Relaxed structures: Pbcn Mo2C(101) on Fm-3m Pd(111)

2 cells of Mo2C(101) on 14 of Pd(111), with [10-1] along [2-31]; the film is strained by +4.4% and +3.7% in the plane and −3.0% along its normal. The learned potential PET-MAD placed the film on the substrate, for up to three pairs of terminations. DFT then relaxed up to 6 Å on each side of the interface, with the rest of the substrate held and the rest of the film rigid, and the same atoms of each slab alone.

The interface (28 C, 56 Mo and 84 Pd atoms), relaxed in r2SCAN+rVV10:
168
Lattice="-1.3779 7.1597 0 -12.4009 -2.3866 0 0 0 38.4" pbc="T T F"
Pd -11.02 -1.591 7.384
Pd -12.398 0.795 7.384
Pd -9.642 0.795 7.384
Pd -6.887 0.795 7.384
Pd -4.131 0.795 7.384
Pd -1.375 0.795 7.384
Pd -11.02 3.182 7.384
Pd -8.265 3.182 7.384
Pd -5.509 3.182 7.384
Pd -2.753 3.182 7.384
Pd -9.642 5.568 7.384
Pd -6.887 5.568 7.384
Pd -4.131 5.568 7.384
Pd -1.375 5.568 7.384
Pd -12.4 -0.799 9.639
Pd -9.644 -0.799 9.639
Pd -6.888 -0.799 9.639
Pd -11.022 1.588 9.639
Pd -8.266 1.588 9.639
Pd -5.511 1.588 9.639
Pd -2.755 1.588 9.639
Pd -12.4 3.974 9.639
Pd -9.644 3.974 9.639
Pd -6.888 3.975 9.639
Pd -4.133 3.975 9.639
Pd -1.377 3.974 9.639
Pd -5.511 6.361 9.639
Pd -2.755 6.361 9.639
Pd -11.023 0 11.867
Pd -8.267 0 11.867
Pd -5.511 0 11.867
Pd -2.756 0 11.867
Pd 0 0 11.867
Pd -12.401 2.387 11.867
Pd -9.645 2.387 11.867
Pd -6.889 2.387 11.867
Pd -4.134 2.387 11.867
Pd -1.378 2.387 11.867
Pd -11.023 4.773 11.867
Pd -8.267 4.773 11.867
Pd -5.511 4.773 11.867
Pd -2.756 4.773 11.867
Pd -10.981 -1.581 14.096
Pd -12.404 0.815 14.085
Pd -9.64 0.786 14.107
Pd -6.891 0.791 14.088
Pd -4.115 0.789 14.07
Pd -1.345 0.794 14.08
Pd -10.993 3.194 14.105
Pd -8.261 3.197 14.1
Pd -5.511 3.207 14.079
Pd -2.767 3.204 14.075
Pd -6.88 5.607 14.12
Pd -1.365 5.595 14.107
Pd -8.246 -1.581 14.156
Pd -4.123 5.595 14.15
Pd -5.492 1.583 16.239
Pd -2.754 1.579 16.246
Pd -12.348 -0.799 16.286
Pd -11.018 1.596 16.314
Pd -8.263 1.588 16.302
Pd -12.379 4.004 16.349
Pd -1.426 4 16.292
Pd -6.909 4.097 16.303
Pd -9.637 -0.8 16.44
Pd -4.134 -0.74 16.449
Pd -9.626 4.012 16.427
Pd -4.171 4.021 16.36
Pd -2.742 6.405 16.441
Pd -6.914 -0.778 16.461
Pd -6.771 2.552 18.325
Pd -1.375 2.236 18.402
Pd -12.487 2.377 18.49
Pd -4.049 2.363 18.487
Pd -9.596 2.381 18.552
Pd -11.074 0.007 18.655
Pd -8.37 0.004 18.746
Pd -5.629 0.111 18.677
Pd -2.84 4.796 18.697
Pd -2.735 0.032 18.846
Pd -13.75 4.704 18.783
Pd -10.991 4.677 18.792
Pd -5.553 4.933 18.753
Pd -8.286 4.761 19.246
C -6.02 1.221 20.544
Mo -7.851 2.267 20.504
Mo -1.535 3.624 20.488
C -12.189 0.104 20.571
Mo -11.065 1.884 20.678
Mo -4.914 3.011 20.702
C -11.361 3.924 20.696
C -5.211 5.084 20.753
Mo -10.585 -1.242 20.997
Mo -7.231 -0.411 21.043
Mo -4.336 -0.049 21.034
Mo -1.088 0.877 20.954
Mo -13.07 3.546 21.953
Mo -6.899 4.693 21.977
Mo -9.838 4.113 22.095
Mo -3.651 5.295 22.087
C -8.913 -0.961 22.267
C -2.658 0.238 22.277
C -8.047 2.869 22.427
C -1.842 4.088 22.425
Mo -9.337 1.101 22.594
Mo -3.142 2.319 22.583
Mo -12.414 0.553 22.747
Mo -6.197 1.742 22.728
Mo -7.295 -0.827 23.732
Mo -1.087 0.388 23.717
Mo -10.38 -1.399 23.802
Mo -4.178 -0.216 23.789
C -13.039 4.004 23.971
C -6.842 5.18 23.994
C -10.772 0.702 24.078
C -4.563 1.886 24.079
Mo -11.199 2.827 24.299
Mo -4.987 4.014 24.288
Mo -8.071 3.454 24.374
Mo -1.866 4.662 24.374
Mo -12.332 0.219 25.449
Mo -6.131 1.412 25.449
Mo -9.237 0.875 25.494
Mo -3.036 2.068 25.494
C -7.409 -0.313 25.747
C -1.208 0.88 25.747
C -9.653 2.97 25.749
C -3.452 4.164 25.749
Mo -13.153 4.529 26.039
Mo -10.044 5.074 25.994
Mo -6.953 5.722 26.039
Mo -3.844 6.268 25.994
Mo -8.048 3.081 27.149
Mo -1.848 4.274 27.149
Mo -11.139 2.535 27.187
Mo -4.938 3.729 27.187
C -11.539 4.653 27.394
C -5.338 5.846 27.394
C -12.419 0.797 27.457
C -6.218 1.991 27.457
Mo -10.617 -0.436 27.697
Mo -7.501 0.264 27.735
Mo -4.417 0.757 27.697
Mo -1.3 1.458 27.735
Mo -13.048 4.182 28.832
Mo -6.848 5.375 28.832
Mo -10.069 4.782 28.936
Mo -3.869 5.976 28.936
C -8.195 3.623 29.142
C -1.995 4.817 29.142
C -9.042 -0.259 29.167
C -2.841 0.935 29.167
Mo -9.417 1.823 29.37
Mo -3.217 3.016 29.37
Mo -12.604 1.203 29.478
Mo -6.404 2.397 29.478
Mo -7.236 -0.22 30.3
Mo -1.036 0.973 30.3
Mo -10.689 -0.612 30.427
Mo -4.488 0.582 30.427
C -10.931 1.458 30.736
C -4.731 2.651 30.736
Mo -11.393 3.483 30.764
Mo -5.193 4.676 30.764
Mo -8.177 4.385 30.95
Mo -1.977 5.579 30.95
C -13.054 4.79 31.051
C -6.854 5.984 31.051

The strained slab of Pbcn Mo2C(101) alone (28 C and 56 Mo atoms), relaxed in r2SCAN+rVV10:
84
Lattice="-1.3779 7.1597 0 -12.4009 -2.3866 0 0 0 24" pbc="T T F"
C -12.093 0.017 6.668
C -5.893 1.211 6.669
Mo -7.745 2.177 6.792
Mo -1.544 3.37 6.792
Mo -11.042 1.843 7.004
Mo -4.842 3.036 7.004
C -11.366 3.894 6.978
C -5.165 5.087 6.978
Mo -10.545 -1.288 7.296
Mo -4.345 -0.094 7.296
Mo -7.173 -0.351 7.44
Mo -0.973 0.842 7.44
Mo -13.042 3.5 8.256
Mo -9.838 4.131 8.337
Mo -6.841 4.693 8.256
Mo -3.638 5.325 8.337
C -8.899 -0.961 8.558
C -2.699 0.232 8.557
C -8.03 2.889 8.6
C -1.83 4.083 8.6
Mo -9.345 1.135 8.807
Mo -3.145 2.329 8.807
Mo -12.334 0.577 8.886
Mo -6.133 1.771 8.886
Mo -10.393 -1.391 10.029
Mo -7.259 -0.847 9.988
Mo -4.193 -0.198 10.029
Mo -1.058 0.346 9.988
C -10.759 0.696 10.348
C -4.558 1.889 10.348
C -13.037 3.966 10.26
C -6.837 5.16 10.26
Mo -11.189 2.792 10.581
Mo -8.072 3.421 10.598
Mo -4.989 3.986 10.581
Mo -1.871 4.614 10.598
Mo -12.321 0.214 11.706
Mo -6.12 1.407 11.706
Mo -9.226 0.869 11.751
Mo -3.025 2.062 11.751
C -7.398 -0.319 12.004
C -1.197 0.875 12.004
C -9.642 2.965 12.005
C -3.442 4.158 12.005
Mo -13.142 4.523 12.295
Mo -10.033 5.069 12.251
Mo -6.942 5.717 12.295
Mo -3.833 6.262 12.251
Mo -11.128 2.53 13.444
Mo -8.037 3.075 13.405
Mo -4.927 3.723 13.444
Mo -1.837 4.268 13.405
C -12.408 0.792 13.714
C -6.207 1.985 13.714
C -11.528 4.647 13.651
C -5.328 5.84 13.651
Mo -10.607 -0.442 13.954
Mo -7.49 0.259 13.992
Mo -4.406 0.751 13.954
Mo -1.289 1.452 13.992
Mo -13.038 4.176 15.089
Mo -6.837 5.37 15.089
Mo -10.058 4.777 15.193
Mo -3.858 5.97 15.193
C -9.031 -0.264 15.424
C -2.83 0.929 15.424
C -8.185 3.618 15.398
C -1.984 4.811 15.398
Mo -9.406 1.817 15.626
Mo -3.206 3.01 15.626
Mo -12.593 1.198 15.735
Mo -6.393 2.391 15.735
Mo -7.225 -0.226 16.556
Mo -1.025 0.967 16.556
Mo -10.678 -0.617 16.683
Mo -4.477 0.576 16.683
C -10.92 1.453 16.993
C -4.72 2.646 16.993
Mo -11.383 3.477 17.021
Mo -5.182 4.67 17.021
Mo -8.166 4.38 17.206
Mo -1.966 5.573 17.206
C -13.043 4.785 17.308
C -6.843 5.978 17.308

The interface (28 C, 56 Mo and 84 Pd atoms), relaxed in r2SCAN+rVV10:
168
Lattice="-1.3779 7.1597 0 -12.4009 -2.3866 0 0 0 38.4" pbc="T T F"
Pd -11.02 -1.591 7.23
Pd -12.398 0.795 7.23
Pd -9.642 0.795 7.23
Pd -6.887 0.795 7.23
Pd -4.131 0.795 7.23
Pd -1.375 0.795 7.23
Pd -11.02 3.182 7.23
Pd -8.265 3.182 7.23
Pd -5.509 3.182 7.23
Pd -2.753 3.182 7.23
Pd -9.642 5.568 7.23
Pd -6.887 5.568 7.23
Pd -4.131 5.568 7.23
Pd -1.375 5.568 7.23
Pd -12.4 -0.799 9.486
Pd -9.644 -0.799 9.486
Pd -6.888 -0.799 9.486
Pd -11.022 1.588 9.486
Pd -8.266 1.588 9.486
Pd -5.511 1.588 9.486
Pd -2.755 1.588 9.486
Pd -12.4 3.974 9.486
Pd -9.644 3.974 9.486
Pd -6.888 3.975 9.486
Pd -4.133 3.975 9.486
Pd -1.377 3.974 9.486
Pd -5.511 6.361 9.486
Pd -2.755 6.361 9.486
Pd -11.023 0 11.713
Pd -8.267 0 11.713
Pd -5.511 0 11.713
Pd -2.756 0 11.713
Pd 0 0 11.713
Pd -12.401 2.387 11.713
Pd -9.645 2.387 11.713
Pd -6.889 2.387 11.713
Pd -4.134 2.387 11.713
Pd -1.378 2.387 11.713
Pd -11.023 4.773 11.713
Pd -8.267 4.773 11.713
Pd -5.511 4.773 11.713
Pd -2.756 4.773 11.713
Pd -11.023 -1.572 13.92
Pd -4.137 0.844 13.944
Pd -11.03 3.165 13.949
Pd -8.252 3.187 13.935
Pd -5.481 3.189 13.945
Pd -9.639 5.568 13.909
Pd -6.876 5.587 13.904
Pd -4.133 5.601 13.934
Pd -1.414 5.572 13.949
Pd -12.39 0.829 14.01
Pd -9.655 0.818 13.98
Pd -6.884 0.825 13.963
Pd -1.371 0.833 13.971
Pd -2.738 3.212 13.96
Pd -9.541 -0.823 16.135
Pd -6.855 -0.806 16.126
Pd -4.158 -0.695 16.123
Pd -9.654 3.938 16.14
Pd -12.472 3.978 16.085
Pd -6.818 3.998 16.123
Pd -12.289 -0.778 16.221
Pd -8.296 1.647 16.219
Pd -2.8 1.681 16.215
Pd -4.1 4.056 16.186
Pd -2.843 6.488 16.238
Pd -5.558 1.657 16.337
Pd -1.373 3.93 16.296
Pd -11.041 1.623 16.464
Pd -8.212 4.56 18.239
Pd -7.324 0.491 18.337
Pd -11.201 4.133 18.322
Pd -5.428 4.985 18.294
Pd -1.503 5.614 18.261
Pd -10.541 -0.372 18.44
Pd -4.089 0.772 18.414
Pd -1.271 1.597 18.414
Pd -9.437 2.121 18.719
Pd -3.233 3.432 18.674
Pd -12.238 1.429 19.39
Pd -6.011 2.557 19.394
Mo -3.572 6.684 19.625
Mo -8.432 -1.285 19.792
Pd -5.718 -0.834 19.921
Pd -11.927 -2.056 19.964
Mo -8.052 3.741 20.7
Mo -1.867 4.893 20.725
C -9.258 2.04 20.826
C -3.052 3.169 20.81
Mo -10.972 3.3 20.842
Mo -4.757 4.452 20.823
C -10.069 -1.831 21.037
C -3.829 -0.654 20.971
Mo -7.483 0.982 21.191
Mo -4.173 1.416 21.225
Mo -1.273 2.142 21.198
Mo -10.366 0.278 21.253
Mo -9.759 5.486 22.405
Mo -3.536 6.717 22.366
Mo -6.626 6.111 22.532
Mo -11.47 -2.202 22.585
C -11.986 -0.117 22.584
C -5.771 1.046 22.568
C -7.967 4.315 22.649
C -1.768 5.517 22.665
Mo -12.361 1.948 22.885
Mo -6.151 3.123 22.89
Mo -9.313 2.595 22.97
Mo -3.102 3.765 22.972
Mo -7.293 0.582 24.019
Mo -1.108 1.775 24.011
Mo -10.372 0.041 24.076
Mo -4.175 1.216 24.064
C -8.538 -1.163 24.383
C -2.345 0.025 24.371
C -10.833 2.108 24.368
C -4.627 3.287 24.366
Mo -11.186 4.221 24.634
Mo -8.102 4.833 24.647
Mo -4.98 5.409 24.621
Mo -1.927 6.009 24.654
Mo -12.308 1.683 25.801
Mo -9.191 2.223 25.756
Mo -6.108 2.876 25.801
Mo -2.99 3.416 25.756
C -7.364 1.095 26.054
C -1.164 2.288 26.054
C -12.699 3.783 26.055
C -6.499 4.977 26.055
Mo -11.739 -1.277 26.301
Mo -8.65 -0.63 26.346
Mo -5.539 -0.084 26.301
Mo -2.449 0.564 26.346
Mo -8.05 4.482 27.407
Mo -1.849 5.675 27.407
Mo -11.22 3.959 27.553
Mo -5.02 5.152 27.553
C -10.178 -1.088 27.747
C -3.978 0.106 27.747
C -9.366 2.794 27.737
C -3.166 3.988 27.737
Mo -10.564 0.979 28.004
Mo -7.503 1.665 28.027
Mo -4.363 2.172 28.004
Mo -1.303 2.858 28.027
Mo -11.734 -1.598 29.182
Mo -8.45 -1.036 29.171
Mo -5.533 -0.405 29.182
Mo -2.25 0.157 29.171
C -12.138 0.522 29.469
C -5.937 1.716 29.469
C -8.095 4.994 29.52
C -1.895 6.187 29.52
Mo -12.582 2.64 29.621
Mo -6.381 3.833 29.621
Mo -9.282 3.223 29.725
Mo -3.082 4.416 29.725
Mo -7.681 1.131 30.587
Mo -1.48 2.324 30.587
Mo -10.553 0.914 30.697
Mo -4.353 2.108 30.697
Mo -11.281 4.978 30.895
Mo -5.081 6.171 30.895
C -11.008 2.924 30.976
C -4.807 4.117 30.976
C -8.941 -0.367 31.191
C -2.74 0.826 31.191

The strained slab of Pbcn Mo2C(101) alone (28 C and 56 Mo atoms), relaxed in r2SCAN+rVV10:
84
Lattice="-1.3779 7.1597 0 -12.4009 -2.3866 0 0 0 25.6" pbc="T T F"
Mo -8.133 -1.348 7.173
Mo -1.933 -0.154 7.173
C -9.261 2.058 7.904
C -3.06 3.252 7.904
C -9.972 -1.789 7.995
C -3.772 -0.595 7.996
Mo -8.106 3.795 7.982
Mo -1.905 4.988 7.982
Mo -10.952 3.253 8.219
Mo -4.751 4.447 8.22
Mo -10.254 0.285 8.55
Mo -4.053 1.479 8.55
Mo -7.606 0.887 8.58
Mo -1.405 2.08 8.58
Mo -12.92 4.93 9.4
Mo -6.72 6.124 9.4
Mo -9.777 5.489 9.599
Mo -3.576 6.683 9.599
C -11.973 -0.172 9.759
C -5.773 1.021 9.759
C -7.953 4.295 9.889
C -1.753 5.488 9.889
Mo -12.3 1.941 10.02
Mo -6.099 3.134 10.02
Mo -9.289 2.575 10.163
Mo -3.088 3.767 10.163
Mo -7.268 0.558 11.229
Mo -1.068 1.751 11.229
Mo -10.417 0.008 11.257
Mo -4.216 1.202 11.257
C -8.561 -1.149 11.6
C -2.361 0.045 11.6
C -10.841 2.096 11.569
C -4.641 3.289 11.569
Mo -11.185 4.204 11.846
Mo -4.985 5.397 11.846
Mo -8.121 4.864 11.856
Mo -1.921 6.057 11.856
Mo -12.316 1.687 13.009
Mo -9.199 2.227 12.964
Mo -6.116 2.88 13.009
Mo -2.998 3.42 12.964
C -7.372 1.099 13.262
C -1.172 2.292 13.262
C -12.707 3.787 13.263
C -6.507 4.98 13.263
Mo -11.747 -1.274 13.509
Mo -5.547 -0.08 13.509
Mo -8.658 -0.626 13.554
Mo -2.457 0.567 13.554
Mo -8.058 4.485 14.616
Mo -1.857 5.679 14.616
Mo -11.228 3.962 14.762
Mo -5.028 5.155 14.762
C -9.374 2.798 14.945
C -3.174 3.991 14.945
C -10.186 -1.084 14.955
C -3.986 0.109 14.955
Mo -10.572 0.983 15.212
Mo -7.511 1.668 15.235
Mo -4.371 2.176 15.212
Mo -1.311 2.862 15.235
Mo -11.742 -1.595 16.39
Mo -8.458 -1.032 16.379
Mo -5.541 -0.401 16.39
Mo -2.258 0.161 16.379
C -12.146 0.526 16.677
C -5.945 1.719 16.677
C -8.103 4.997 16.728
C -1.903 6.191 16.728
Mo -12.59 2.643 16.829
Mo -6.389 3.837 16.829
Mo -9.29 3.226 16.933
Mo -3.09 4.42 16.933
Mo -7.689 1.135 17.795
Mo -1.488 2.328 17.795
Mo -10.561 0.918 17.905
Mo -4.361 2.111 17.905
Mo -11.289 4.981 18.103
Mo -5.089 6.175 18.103
C -11.016 2.927 18.184
C -4.815 4.121 18.184
C -8.949 -0.364 18.399
C -2.748 0.83 18.399

The interface (28 C, 56 Mo and 84 Pd atoms), relaxed in r2SCAN+rVV10:
168
Lattice="-1.3779 7.1597 0 -12.4009 -2.3866 0 0 0 38.4" pbc="T T F"
Pd -11.02 -1.591 7.147
Pd -12.398 0.795 7.147
Pd -9.642 0.795 7.147
Pd -6.887 0.795 7.147
Pd -4.131 0.795 7.147
Pd -1.375 0.795 7.147
Pd -11.02 3.182 7.147
Pd -8.265 3.182 7.147
Pd -5.509 3.182 7.147
Pd -2.753 3.182 7.147
Pd -9.642 5.568 7.147
Pd -6.887 5.568 7.147
Pd -4.131 5.568 7.147
Pd -1.375 5.568 7.147
Pd -12.4 -0.799 9.402
Pd -9.644 -0.799 9.402
Pd -6.888 -0.799 9.402
Pd -11.022 1.588 9.402
Pd -8.266 1.588 9.402
Pd -5.511 1.588 9.402
Pd -2.755 1.588 9.402
Pd -12.4 3.974 9.402
Pd -9.644 3.974 9.402
Pd -6.888 3.975 9.402
Pd -4.133 3.975 9.402
Pd -1.377 3.974 9.402
Pd -5.511 6.361 9.402
Pd -2.755 6.361 9.402
Pd -11.023 0 11.63
Pd -8.267 0 11.63
Pd -5.511 0 11.63
Pd -2.756 0 11.63
Pd 0 0 11.63
Pd -12.401 2.387 11.63
Pd -9.645 2.387 11.63
Pd -6.889 2.387 11.63
Pd -4.134 2.387 11.63
Pd -1.378 2.387 11.63
Pd -11.023 4.773 11.63
Pd -8.267 4.773 11.63
Pd -5.511 4.773 11.63
Pd -2.756 4.773 11.63
Pd -8.26 3.194 13.83
Pd -1.367 5.582 13.847
Pd -11.015 -1.577 13.873
Pd -8.277 -1.575 13.871
Pd -12.393 0.817 13.887
Pd -9.652 0.806 13.895
Pd -6.883 0.813 13.855
Pd -4.106 0.798 13.859
Pd -1.366 0.828 13.857
Pd -11.007 3.175 13.863
Pd -5.492 3.19 13.856
Pd -2.752 3.2 13.882
Pd -6.891 5.589 13.858
Pd -4.132 5.569 13.868
Pd -6.881 3.997 16.046
Pd -2.759 6.425 16.045
Pd -12.386 -0.751 16.129
Pd -6.92 -0.756 16.093
Pd -4.136 -0.794 16.113
Pd -8.28 1.627 16.084
Pd -5.465 1.589 16.078
Pd -12.367 3.98 16.07
Pd -9.633 3.988 16.083
Pd -1.393 4.006 16.113
Pd -9.668 -0.737 16.163
Pd -11.051 1.596 16.213
Pd -2.776 1.619 16.15
Pd -4.171 3.957 16.157
Pd -6.777 2.394 18.25
Pd -2.856 4.878 18.24
Pd -12.314 -2.344 18.258
Pd -10.925 4.846 18.343
Pd -8.238 4.751 18.299
Pd -2.818 0.026 18.414
Pd -8.329 0.127 18.416
Pd -5.553 0.067 18.358
Pd -9.72 2.445 18.429
Pd -1.385 2.364 18.368
Pd -12.424 2.425 18.475
Pd -5.527 4.759 18.457
Pd -11.044 0.049 18.758
Pd -4.086 2.401 18.944
C -13.229 3.561 20.031
C -6.934 4.827 20.06
C -7.815 0.94 20.254
C -1.562 2.07 20.36
Mo -8.087 2.991 20.354
Mo -1.946 4.132 20.375
Mo -10.673 -1.98 20.529
Mo -7.278 -1.075 20.517
Mo -4.361 -0.711 20.516
Mo -1.173 0.027 20.555
Mo -12.229 0.09 21.487
Mo -6.053 1.273 21.463
Mo -9.403 0.654 21.56
Mo -3.229 1.86 21.595
C -8.948 -1.449 21.72
C -2.769 -0.243 21.847
C -11.111 1.889 21.812
C -4.936 3.078 21.798
Mo -12.874 2.991 22.092
Mo -9.938 3.64 22.068
Mo -6.663 4.21 22.102
Mo -3.745 4.814 22.116
Mo -10.481 -1.51 23.233
Mo -4.331 -0.33 23.235
Mo -7.436 -0.952 23.258
Mo -1.19 0.236 23.267
C -12.331 -0.384 23.489
C -6.159 0.812 23.478
C -8.39 4.109 23.5
C -2.177 5.294 23.521
Mo -7.98 2.018 23.748
Mo -11.096 1.346 23.843
Mo -4.911 2.538 23.849
Mo -1.78 3.202 23.755
Mo -13.02 3.383 24.896
Mo -6.837 4.589 24.903
Mo -9.927 3.926 24.953
Mo -3.717 5.116 24.967
C -9.506 1.846 25.221
C -3.306 3.039 25.221
C -11.75 5.129 25.22
C -5.55 6.322 25.22
Mo -12.206 -0.907 25.511
Mo -9.115 -0.259 25.466
Mo -6.006 0.287 25.511
Mo -2.915 0.935 25.466
Mo -11.103 1.745 26.619
Mo -7.999 2.27 26.644
Mo -4.902 2.938 26.619
Mo -1.799 3.463 26.644
C -7.618 0.15 26.897
C -1.418 1.343 26.897
C -12.946 2.863 26.862
C -6.746 4.056 26.862
Mo -11.638 4.552 27.228
Mo -8.586 5.215 27.195
Mo -5.437 5.745 27.228
Mo -2.385 6.409 27.195
Mo -12.27 -0.581 28.294
Mo -6.069 0.612 28.294
Mo -9.06 0.006 28.445
Mo -2.859 1.199 28.445
C -10.916 1.161 28.582
C -4.716 2.355 28.582
C -10.143 5.031 28.721
C -3.943 6.225 28.721
Mo -12.803 2.316 28.838
Mo -6.603 3.509 28.838
Mo -9.647 2.954 28.961
Mo -3.446 4.147 28.961
Mo -11.929 4.902 29.911
Mo -8.459 5.474 29.918
Mo -5.729 6.095 29.911
Mo -2.258 6.667 29.918
Mo -7.718 1.311 30.285
Mo -1.518 2.504 30.285
C -8.219 3.412 30.45
C -2.019 4.605 30.45
C -12.22 -1.105 30.491
C -6.019 0.088 30.491
Mo -11.134 0.661 30.482
Mo -4.934 1.854 30.482
Mo -12.626 2.665 31.276
Mo -6.426 3.858 31.276

The strained slab of Pbcn Mo2C(101) alone (28 C and 56 Mo atoms), relaxed in r2SCAN+rVV10:
84
Lattice="-1.3779 7.1597 0 -12.4009 -2.3866 0 0 0 25.6" pbc="T T F"
C -13.36 3.658 7.162
C -7.159 4.851 7.162
C -7.836 0.943 7.405
C -1.636 2.136 7.405
Mo -8.112 3.019 7.49
Mo -1.912 4.213 7.491
Mo -7.367 -1.052 7.711
Mo -1.166 0.141 7.712
Mo -10.69 -2.035 7.787
Mo -4.49 -0.841 7.787
Mo -12.313 0.061 8.667
Mo -6.113 1.254 8.667
Mo -9.371 0.664 8.775
Mo -3.171 1.857 8.775
C -8.946 -1.459 8.904
C -2.745 -0.266 8.903
C -11.125 1.826 8.885
C -4.924 3.019 8.885
Mo -12.875 2.959 9.151
Mo -9.936 3.582 9.166
Mo -6.675 4.152 9.151
Mo -3.735 4.775 9.166
Mo -10.507 -1.505 10.343
Mo -4.306 -0.312 10.343
Mo -7.449 -0.998 10.406
Mo -1.248 0.195 10.406
C -12.363 -0.395 10.635
C -6.163 0.799 10.635
C -8.393 4.081 10.636
C -2.192 5.274 10.636
Mo -7.993 2.011 10.906
Mo -1.792 3.204 10.905
Mo -11.119 1.342 10.987
Mo -4.919 2.536 10.987
Mo -13.029 3.36 12.02
Mo -6.828 4.553 12.02
Mo -9.931 3.91 12.104
Mo -3.731 5.103 12.104
C -11.764 5.108 12.35
C -5.563 6.301 12.35
C -9.519 1.825 12.351
C -3.319 3.018 12.351
Mo -12.219 -0.927 12.641
Mo -9.128 -0.28 12.597
Mo -6.019 0.266 12.641
Mo -2.928 0.914 12.597
Mo -11.116 1.724 13.749
Mo -4.916 2.917 13.749
Mo -8.012 2.249 13.774
Mo -1.812 3.442 13.774
C -7.631 0.129 14.027
C -1.431 1.322 14.027
C -12.959 2.842 13.992
C -6.759 4.035 13.992
Mo -8.599 5.194 14.325
Mo -2.398 6.388 14.325
Mo -11.651 4.531 14.358
Mo -5.45 5.724 14.358
Mo -12.283 -0.603 15.424
Mo -6.083 0.591 15.424
Mo -9.073 -0.015 15.575
Mo -2.873 1.178 15.575
C -10.929 1.14 15.713
C -4.729 2.334 15.713
C -10.157 5.01 15.851
C -3.956 6.204 15.851
Mo -12.816 2.295 15.969
Mo -6.616 3.488 15.969
Mo -9.66 2.933 16.091
Mo -3.46 4.127 16.091
Mo -11.942 4.881 17.041
Mo -8.472 5.453 17.048
Mo -5.742 6.074 17.041
Mo -2.271 6.646 17.048
Mo -7.731 1.29 17.415
Mo -1.531 2.483 17.415
C -12.233 -1.126 17.622
C -6.033 0.067 17.622
Mo -11.147 0.64 17.612
Mo -4.947 1.833 17.612
C -8.232 3.391 17.58
C -2.032 4.584 17.58
Mo -12.639 2.644 18.406
Mo -6.439 3.837 18.406
